Relaxed crystal structures

Cu4MgBeSi2Te8 (P-4), relaxed in r2SCAN+rVV10:
{"group": "P-4", "cell": {"a": 5.936, "c": 11.83}, "sites": [["Be", "1a", 0, 0, 0], ["Mg", "1d", 0.5, 0.5, 0.5], ["Cu", "1b", 0, 0, 0.5], ["Cu", "1c", 0.5, 0.5, 0], ["Cu", "2g", 0, 0.5, 0.24], ["Si", "2g", 0, 0.5, 0.7596], ["Te", "4h", 0.2406, 0.764, 0.3639], ["Te", "4h", 0.756, 0.2463, 0.8845]]}

Cu3Be3AlSiTe8 (P-4), relaxed in r2SCAN+rVV10:
{"group": "P-4", "cell": {"a": 5.844, "c": 11.561}, "sites": [["Cu", "1a", 0, 0, 0], ["Si", "1c", 0.5, 0.5, 0], ["Al", "1b", 0, 0, 0.5], ["Be", "1d", 0.5, 0.5, 0.5], ["Cu", "2g", 0, 0.5, 0.2496], ["Be", "2g", 0, 0.5, 0.7508], ["Te", "4h", 0.2551, 0.241, 0.1285], ["Te", "4h", 0.7319, 0.2517, 0.3713]]}

Cu2BeSiTe3Se (P1), relaxed in r2SCAN:
{"group": "P1", "cell": {"a": 5.801, "b": 5.776, "c": 7.002, "alpha": 65.09, "beta": 65.44, "gamma": 90.16}, "sites": [["Cu", "1a", 0.005, 0.005, 0.01], ["Cu", "1a", 0.7686, 0.2441, 0.4872], ["Be", "1a", 0.2403, 0.7712, 0.4873], ["Si", "1a", 0.4832, 0.4838, 0.0066], ["Se", "1a", 0.1364, 0.1173, 0.2543], ["Te", "1a", 0.6033, 0.6234, 0.26], ["Te", "1a", 0.3696, 0.8716, 0.7405], ["Te", "1a", 0.8836, 0.3872, 0.7408]]}

AgCuBeSiTe4 (I-4), relaxed in r2SCAN+rVV10:
{"group": "I-4", "cell": {"a": 6.038, "c": 11.475}, "sites": [["Ag", "2a", 0, 0, 0], ["Si", "2b", 0, 0, 0.5], ["Cu", "2c", 0, 0.5, 0.25], ["Be", "2d", 0, 0.5, 0.75], ["Te", "8g", 0.2723, 0.2565, 0.1349]]}

AgCu9Be5Si5Te20 (I-4), relaxed in r2SCAN+rVV10:
{"group": "I-4", "cell": {"a": 13.183, "c": 11.496}, "sites": [["Ag", "2a", 0, 0, 0], ["Cu", "8g", 0.3985, 0.7988, -0.001], ["Cu", "2d", 0, 0.5, 0.75], ["Cu", "8g", 0.0999, 0.2022, 0.2531], ["Be", "2c", 0, 0.5, 0.25], ["Be", "8g", 0.202, 0.8992, 0.2518], ["Si", "2b", 0, 0, 0.5], ["Si", "8g", 0.3028, 0.0989, 0.0003], ["Te", "8g", 0.1609, 0.0487, 0.1373], ["Te", "8g", 0.5496, 0.8458, 0.1279], ["Te", "8g", 0.951, 0.6456, 0.1301], ["Te", "8g", 0.3526, 0.4453, 0.1299], ["Te", "8g", 0.7537, 0.2457, 0.1277]]}
